Relaxed surfaces of Ca4Al6O13 (I-43m)

Miller indices refer to the conventional cell with roughly a = 8.8 Å. A slab's termination, or an adsorbate's site, needn't be the most stable one. Unless it was free, the lattice is the bulk crystal's, which may come from another functional.

A (211) slab (18 Al, 12 Ca and 39 O atoms), relaxed in r2SCAN with the first 25 atoms held:
69
Lattice="7.6165 0 0 0 12.4377 0 0 0 25.7914" pbc="T T F"
O 3.203 3.419 11.1
O 3.203 9.019 11.1
O 3.501 6.219 11.426
Ca 6.835 6.219 11.693
Ca 1.758 1.913 11.97
Ca 1.758 10.525 11.97
O 6.039 1.682 12.103
O 6.039 10.756 12.103
Al 3.808 4.664 12.177
Al 3.808 7.774 12.177
O 5.534 4.537 12.461
O 5.534 7.901 12.461
O 0.457 3.419 13.042
O 0.457 9.019 13.042
O 2.539 0 13.074
Ca 4.882 0 13.074
Al 6.347 3.109 13.074
Al 6.347 9.328 13.074
O 0.664 6.219 13.432
O 2.995 4.482 13.72
O 2.995 7.956 13.72
Al 1.269 4.664 13.972
Al 1.269 7.774 13.972
O 5.742 2.8 14.691
O 5.742 9.638 14.691
O 1.372 11.985 7.735
O 1.046 8.775 8.307
Ca 4.044 12.35 8.29
Ca 6.675 8 8.434
Al 1.515 10.396 8.531
O 3.124 4.503 8.582
O 4.322 7.474 8.826
O 3.255 10.406 8.778
Ca 5.18 5.249 9.035
Al 1.151 0.529 9.155
O 2.726 1.36 9.309
O 5.208 2.798 9.331
Ca 2.138 6.451 9.252
Al 3.431 3.015 9.433
O 7.259 6.178 9.51
O 5.78 9.697 9.522
Al 4.107 9.075 9.55
O 5.612 0.04 9.86
O 0.238 1.671 10.055
O 0.642 11.266 10.064
Al 6.13 1.676 10.321
Al 6.436 11.029 10.403
O 6.291 12.421 14.985
Ca 1.443 12.27 15.181
Ca 4.419 4.489 15.512
O 0.945 4.602 15.738
O 1.203 7.854 15.68
Ca 4.133 8.145 15.669
Al 6.398 1.561 15.757
Al 6.369 10.816 15.828
O 0.52 1.723 16.043
O 5.197 6.323 16.144
O 0.456 10.6 16.127
Al 1.388 3.12 16.377
Ca 7.284 6.589 16.81
Al 1.06 9.112 16.922
O 3.029 0.063 17.04
O 2.977 2.956 16.953
Al 3.882 1.534 17.228
O 5.527 1.755 17.244
O 2.788 9.554 17.15
O 5.363 10.853 17.225
Al 3.716 10.928 17.34
O 0.066 8.296 18.022

A (100) slab (18 Al, 12 Ca and 39 O atoms), relaxed in r2SCAN with the first 25 atoms held:
69
Lattice="8.7948 0 0 0 8.7948 0 0 0 28.2122" pbc="T T F"
Al 4.397 0 11.907
Al 0 4.397 11.907
Ca 5.75 3.045 12.753
Ca 3.045 5.75 12.753
O 5.626 0.791 12.878
O 8.004 3.169 12.878
O 0.791 5.626 12.878
O 3.169 8.004 12.878
O 1.228 1.228 13.315
O 7.567 7.567 13.315
Al 2.199 0 14.106
Al 6.596 0 14.106
Al 0 2.199 14.106
O 4.397 4.397 14.106
Al 0 6.596 14.106
O 7.567 1.228 14.897
O 1.228 7.567 14.897
O 3.169 0.791 15.334
O 0.791 3.169 15.334
O 8.004 5.626 15.334
O 5.626 8.004 15.334
Ca 3.045 3.045 15.459
Ca 5.75 5.75 15.459
Al 4.397 0 16.305
Al 0 4.397 16.305
O 5.089 1.355 8.502
O 3.706 7.439 8.502
Ca 7.379 1.375 8.638
Ca 1.415 7.42 8.638
O 2.791 3.31 8.96
O 6.004 5.484 8.96
Al 4.397 0 9.287
O 0 0 9.634
Al 4.168 2.512 9.57
O 8.001 3.069 9.614
O 0.794 5.726 9.614
Al 4.626 6.283 9.57
Al 6.737 4.232 9.95
Al 2.058 4.563 9.95
O 3.551 0.981 10.574
O 5.373 3.23 10.551
O 3.422 5.565 10.551
O 5.244 7.814 10.574
Ca 1.016 1.616 11
Ca 7.779 7.179 11
O 1.521 3.689 11.363
O 7.273 5.106 11.363
O 7.273 3.689 16.849
O 1.521 5.106 16.849
Ca 7.779 1.616 17.212
Ca 1.016 7.179 17.212
O 5.244 0.981 17.639
O 3.551 7.814 17.639
O 3.422 3.23 17.662
O 5.373 5.565 17.662
Al 2.058 4.232 18.262
Al 6.737 4.563 18.262
O 0 0 18.578
Al 4.626 2.512 18.642
O 0.794 3.069 18.598
O 8.001 5.726 18.598
Al 4.168 6.283 18.642
Al 4.397 0 18.925
O 6.004 3.31 19.252
O 2.791 5.484 19.252
Ca 1.415 1.375 19.574
Ca 7.379 7.42 19.574
O 3.706 1.355 19.71
O 5.089 7.439 19.71

A (211) slab (18 Al, 12 Ca and 39 O atoms), relaxed in r2SCAN with the first 23 atoms held:
69
Lattice="7.6165 0 0 0 12.4377 0 0 0 25.0724" pbc="T T F"
O 3.203 3.419 11.1
O 3.203 9.019 11.1
O 3.501 6.219 11.426
Ca 6.835 6.219 11.693
Ca 1.758 1.913 11.97
Ca 1.758 10.525 11.97
O 6.039 1.682 12.103
O 6.039 10.756 12.103
Al 3.808 4.664 12.177
Al 3.808 7.774 12.177
O 5.534 4.537 12.461
O 5.534 7.901 12.461
O 0.457 3.419 13.042
O 0.457 9.019 13.042
O 2.539 0 13.074
Ca 4.882 0 13.074
Al 6.347 3.109 13.074
Al 6.347 9.328 13.074
O 0.664 6.219 13.432
O 2.995 4.482 13.72
O 2.995 7.956 13.72
Al 1.269 4.664 13.972
Al 1.269 7.774 13.972
O 0.371 2.95 7.811
O 0.371 9.488 7.811
O 1.354 0 7.917
Ca 3.848 0 8.311
Ca 6.462 4.425 8.43
Ca 6.462 8.012 8.43
Al 1.207 1.627 8.563
O 4.068 4.688 8.572
O 4.068 7.749 8.572
Al 1.207 10.811 8.563
O 2.937 1.907 8.843
O 2.937 10.531 8.843
Ca 2.671 6.219 9.171
Al 3.88 3.226 9.457
O 7.406 6.219 9.538
Al 3.88 9.212 9.457
O 5.561 2.764 9.574
O 5.561 9.673 9.574
O 5.565 0 9.917
O 0.486 1.535 10.22
O 0.486 10.903 10.22
Al 6.365 1.493 10.368
Al 6.365 10.945 10.368
O 5.813 2.771 14.747
O 5.813 9.667 14.747
Ca 1.489 0 15.016
O 6.388 0 15.038
Ca 4.406 4.389 15.411
Ca 4.406 8.049 15.411
Al 6.481 1.571 15.821
O 1.029 4.586 15.753
O 1.029 7.851 15.753
Al 6.481 10.866 15.821
O 0.591 1.746 16.128
O 5.281 6.219 16.132
O 0.591 10.692 16.128
Al 1.426 3.144 16.543
Ca 7.327 6.219 16.475
Al 1.426 9.293 16.543
O 3.186 0 16.907
O 3.076 2.947 16.932
O 3.076 9.491 16.932
Al 3.96 1.513 17.195
Al 3.96 10.924 17.195
O 5.608 1.682 17.321
O 5.608 10.755 17.321

A (111) slab (30 Al, 20 Ca and 65 O atoms), relaxed in r2SCAN with the first 43 atoms held:
115
Lattice="12.4377 0 0 6.2188 10.7714 0 0 0 27.7142" pbc="T T F"
Ca 6.219 3.59 11.935
O 12.438 7.181 12.131
O 10.756 2.977 12.588
O 14.12 2.977 12.588
O 7.956 7.827 12.588
O 16.92 7.827 12.588
O 9.638 10.74 12.588
O 15.238 10.74 12.588
O 6.219 0.357 12.795
O 3.419 5.207 12.795
O 9.019 5.207 12.795
O 4.537 2.619 13.093
O 7.901 2.619 13.093
O 6.219 5.532 13.093
Al 4.664 0.898 13.401
Al 7.774 0.898 13.401
Al 3.109 3.59 13.401
Al 9.328 3.59 13.401
Al 4.664 6.283 13.401
Al 7.774 6.283 13.401
Ca 12.438 2.209 13.889
Ca 8.132 9.667 13.889
Ca 16.743 9.667 13.889
Ca 12.438 7.181 14.474
O 0 0 14.67
O 4.482 0.646 15.127
O 7.956 0.646 15.127
O 2.8 3.559 15.127
O 9.638 3.559 15.127
O 4.537 6.567 15.127
O 7.901 6.567 15.127
O 12.438 3.948 15.334
O 9.638 8.798 15.334
O 15.238 8.798 15.334
O 10.756 6.21 15.632
O 14.12 6.21 15.632
O 12.438 9.123 15.632
Al 10.883 4.488 15.939
Al 13.992 4.488 15.939
Al 9.328 7.181 15.939
Al 15.547 7.181 15.939
Al 10.883 9.874 15.939
Al 13.992 9.874 15.939
O 13.07 4.062 7.826
O 9.42 8.193 7.826
O 14.823 9.288 7.826
O 6.656 1.15 7.999
O 3.887 4.432 7.999
O 8.113 5.189 7.999
Al 14.651 4.582 8.446
Al 9.08 6.563 8.446
Al 13.582 10.397 8.446
Ca 4.7 2.344 8.735
Ca 8.058 2.899 8.735
Ca 5.898 5.529 8.735
Al 12.187 5.213 8.798
O 13.766 6.23 8.819
O 10.95 6.506 8.819
Al 14.268 7.948 8.798
Al 10.858 8.382 8.798
O 12.597 8.807 8.819
Ca 0 0 9.528
O 6.219 3.59 9.757
O 14.65 4.038 10.128
O 8.61 6.837 10.128
O 14.054 10.668 10.128
O 2.967 1.331 10.172
O 9.801 1.904 10.172
O 5.888 7.536 10.172
O 11.49 4.446 10.252
O 15.28 7.728 10.252
O 10.543 9.369 10.252
O 12.613 1.869 10.637
O 7.75 9.685 10.637
O 16.95 9.989 10.637
Al 9.351 0.304 10.856
Al 1.807 2.521 10.856
Al 11.149 2.835 10.86
Al 7.499 7.946 10.856
Al 16.846 8.238 10.86
Al 9.318 10.47 10.86
Ca 14.247 5.949 11.318
Ca 10.466 6.23 11.318
Ca 12.6 9.364 11.318
Ca 4.08 2.356 16.496
Ca 8.358 2.355 16.496
Ca 6.219 6.06 16.496
Ca 0 0 16.743
O 6.219 3.59 17.308
O 12.438 2.037 17.361
O 7.983 9.753 17.361
O 16.893 9.753 17.361
O 10.507 4.141 17.665
O 14.368 4.141 17.665
O 8.84 7.029 17.665
O 16.036 7.029 17.665
O 10.77 10.373 17.665
O 14.105 10.373 17.665
Al 11.176 2.665 18.427
Al 13.699 2.665 18.427
Al 7.896 8.347 18.427
Al 16.979 8.347 18.427
Al 9.157 10.531 18.427
Al 15.718 10.531 18.427
O 2.66 1.536 18.488
O 9.778 1.536 18.488
O 6.219 7.7 18.488
Ca 10.608 6.124 18.693
Ca 14.267 6.125 18.693
Ca 12.438 9.294 18.693
O 12.438 7.181 18.896
Ca 6.219 3.59 19.265
O 12.438 3.153 19.596
O 8.949 9.195 19.596
O 15.926 9.195 19.596

A (321) slab (30 Al, 20 Ca and 65 O atoms), relaxed in r2SCAN with the first 44 atoms held:
115
Lattice="7.6165 0 0 -2.5388 18.9989 0 0 0 27.216" pbc="T T F"
O 3.203 1.016 11.362
O 3.501 14.817 11.383
O 0.457 8.35 11.785
O 5.742 10.11 11.83
Ca -0.781 18.372 11.931
O 5.534 12.934 11.977
O 3.501 18.12 12.019
Al 6.347 8.482 12.067
Al 3.808 13.231 12.067
O 3.501 3.704 12.211
O 3.203 6.515 12.421
O 0.457 11.762 12.441
Ca 6.835 3.654 12.473
Al 3.808 2.036 12.654
Al -1.269 11.535 12.654
O 0 16.285 12.654
Ca 2.343 16.285 12.654
O 5.534 1.857 12.909
Al 6.347 0.339 13.242
Al 3.808 5.089 13.242
O 0.457 0.649 13.269
O 5.534 5.16 13.545
Ca 1.758 7.829 13.559
O 6.039 8.031 13.734
O 3.203 13.23 13.713
O 2.995 1.565 14.135
O 0.664 3.325 14.181
O 0.457 6.148 14.328
Ca 1.758 11.587 14.282
Al 1.269 1.696 14.417
Al 6.347 6.446 14.417
O 6.039 11.334 14.369
O 3.501 15.918 14.562
O 2.995 4.976 14.792
Ca -0.781 15.867 14.824
O 3.203 18.729 14.771
Al 1.269 4.75 15.005
O 2.539 9.499 15.005
Ca 4.882 9.499 15.005
Al 3.808 14.249 15.005
O 5.534 14.071 15.26
Al -1.269 12.553 15.593
O 0.457 12.863 15.62
Al 3.808 17.303 15.593
O -1.051 17.481 7.471
Ca 1.503 17.39 8.019
O 0.489 1.44 8.096
Al 1.354 0.046 8.341
O 2.694 14.332 8.511
O 3.036 0.071 8.83
Al -1.341 16.504 8.852
Ca 6.512 2.595 8.977
O 0.295 7.537 9.087
Al 1.13 14.31 9.086
O 4.193 2.758 9.201
O 0.283 15.802 9.19
O 5.394 15.125 9.368
O 3.116 16.836 9.492
Ca 6.438 6.037 9.613
Al 3.696 15.196 9.648
O 5.658 0.572 9.669
O 4.054 5.682 9.702
Al 4.002 1.172 9.778
O 1.256 10.352 9.862
O -1.937 17.943 9.905
Ca 2.655 4.072 10.003
Al 1.128 8.611 10.127
O 0.507 13.18 10.151
Ca 3.983 10.15 10.307
Al 3.884 18.186 10.288
O -0.168 4.108 10.38
O 2.861 8.34 10.392
Al 3.816 6.955 10.807
Al 1.253 11.727 10.859
O 5.441 7.567 10.964
Ca -0.906 14.632 11.234
O 2.971 11.941 11.264
Ca 4.172 0.912 15.926
O -2.076 17.348 15.898
O 1.079 1.208 16.074
O 5.785 6.487 16.111
Ca 4.582 4.515 16.324
O 2.958 13.759 16.498
O 0.945 4.414 16.767
Al 1.239 13.983 16.75
O 0.541 15.57 16.753
O 5.252 2.596 16.903
O -1.179 9.141 16.896
Ca 1.479 9.097 16.916
Al -1.41 18.652 16.907
O 0.316 18.348 17.049
O 2.935 17.21 17.056
O 5.793 11.927 17.159
Al 6.496 7.433 17.385
Ca 7.276 2.134 17.453
Al 1.301 17.018 17.547
Al 1.485 5.736 17.632
O 0.604 7.173 17.655
Al -1.128 10.539 17.972
O 3.09 5.867 18.179
Ca 4.471 13.58 18.173
O 0.603 10.641 18.3
O -2.452 18.974 18.284
O 0.93 13.51 18.478
O 3.213 8.799 18.643
Al 3.973 7.235 18.66
O 5.619 7.112 18.847
Al 1.483 11.97 18.81
Ca 3.965 17.186 19
Al 3.969 10.232 19.25
O 5.225 15.311 19.152
O 1.488 16.675 19.241
O 3.089 11.699 19.29
Ca -0.223 15.354 19.284
O 5.613 10.358 19.459

A (110) slab (12 Al, 8 Ca and 26 O atoms), relaxed in r2SCAN with the first 20 atoms held:
46
Lattice="7.6165 0 0 -2.5388 7.1809 0 0 0 25.903" pbc="T T F"
Al 3.808 0 10.619
Al -1.269 3.59 10.619
O 5.742 5.207 10.929
O 2.995 7.149 10.929
Ca 1.758 2.486 11.816
O 0.457 0.646 11.992
O 6.039 2.619 12.047
O 0.457 6.567 12.047
Al 6.347 0.898 12.174
Al -1.269 6.283 12.174
O 5.742 0.357 13.729
O 2.539 3.59 13.729
Ca 4.882 3.59 13.729
O -1.577 5.532 13.729
Ca 1.758 5.8 13.729
Al 6.347 0.898 15.284
Al -1.269 6.283 15.284
O 6.039 2.619 15.411
O 0.457 6.567 15.411
O 0.457 0.646 15.466
O 3.843 1.492 7.57
Ca 6.647 2.132 7.597
O 0.125 4.12 7.57
Ca -0.205 6.977 7.597
O 0.173 0.245 7.993
O 2.869 4.057 8.937
Al 3.776 2.545 8.951
Al 1.141 4.409 8.951
O 5.451 3.011 9.262
Ca 4.212 5.957 9.317
O 1.022 6.143 9.262
O 3.207 1.629 10.385
O 0.466 3.567 10.385
Ca 1.729 2.445 15.419
O 5.768 5.208 16.565
O 2.987 7.174 16.565
Al 3.776 0.055 16.831
Al -1.206 3.579 16.831
O 3.202 1.708 17.082
O 0.543 3.588 17.082
Ca 4.355 6.159 17.916
Al 3.936 2.848 18.098
Al 1.373 4.66 18.098
O 5.594 3.034 18.282
O 0.996 6.285 18.282
O 3.031 4.286 18.427

A (110) slab (24 Al, 16 Ca and 52 O atoms), relaxed in r2SCAN with the first 34 atoms held:
92
Lattice="7.6165 0 0 -2.5388 14.3618 0 0 0 27.4577" pbc="T T F"
Ca 4.297 4.695 11.816
Ca -0.781 11.876 11.816
O 2.995 0.614 12.047
O 0.962 4.561 12.047
O 2.995 6.535 11.992
O 5.534 7.795 12.047
O 3.501 11.742 12.047
O -2.082 13.716 11.992
Al 1.269 0.898 12.174
Al 1.269 6.283 12.174
Al 3.808 8.079 12.174
Al 3.808 13.464 12.174
Ca 4.297 1.381 13.729
O 0.962 1.648 13.729
Ca -0.196 3.59 13.729
O 5.078 3.59 13.729
O 0.664 6.824 13.729
Ca -0.781 8.562 13.729
O 3.501 8.829 13.729
O 0 10.771 13.729
Ca 2.343 10.771 13.729
O 3.203 14.005 13.729
Al 1.269 0.898 15.284
Al 1.269 6.283 15.284
Al 3.808 8.079 15.284
Al 3.808 13.464 15.284
O 2.995 0.614 15.411
O 0.962 4.561 15.411
O 5.534 7.795 15.411
O 3.501 11.742 15.411
O 2.995 6.535 15.466
O -2.082 13.716 15.466
Ca 4.297 4.695 15.642
Ca -0.781 11.876 15.642
Ca 3.896 12.289 7.434
O 1.545 12.524 7.518
O -1.754 11.185 7.745
Ca -0.605 13.167 7.791
O 5.039 14.108 7.868
O 5.448 3.06 8.941
Al -1.26 10.059 8.975
Al 1.479 11.688 9.022
O -1.353 8.287 9.099
O 3.441 0.942 9.165
O 0.455 4.145 9.17
O 0.5 10.255 9.197
Al 3.859 2.547 9.308
Al 6.43 4.427 9.294
O 3.128 11.229 9.261
Ca 6.894 1.034 9.353
Ca 1.567 8.459 9.561
O 5.709 5.631 10.237
O 0.648 12.737 10.226
O 3.014 3.618 10.309
Al -1.295 7.321 10.529
O 5.623 10.6 10.526
Al 1.269 3.594 10.611
Al 1.253 14.321 10.599
Al 3.9 10.696 10.693
O 0.421 7.187 10.949
O 5.51 0.084 10.951
O 0.654 1.999 10.952
O 3.129 9.137 10.986
O 5.51 0.084 16.507
O 0.654 1.999 16.506
O 0.421 7.187 16.509
O 3.129 9.137 16.472
Al 1.269 3.594 16.847
Al 3.9 10.696 16.765
Al -1.295 7.321 16.929
O 5.623 10.6 16.932
Al 1.253 14.321 16.859
O 3.014 3.618 17.148
O 5.709 5.631 17.221
O 0.648 12.737 17.231
Ca 1.567 8.459 17.896
Ca 6.894 1.034 18.105
Al 3.859 2.547 18.15
Al 6.43 4.427 18.164
O 3.128 11.229 18.197
O 3.441 0.942 18.293
O 0.455 4.145 18.288
O 0.5 10.255 18.26
O -1.353 8.287 18.358
Al 1.479 11.688 18.436
O 5.448 3.06 18.517
Al -1.26 10.059 18.483
O 5.039 14.108 19.59
O -1.754 11.185 19.712
Ca -0.605 13.167 19.667
O 1.545 12.524 19.94
Ca 3.896 12.289 20.024
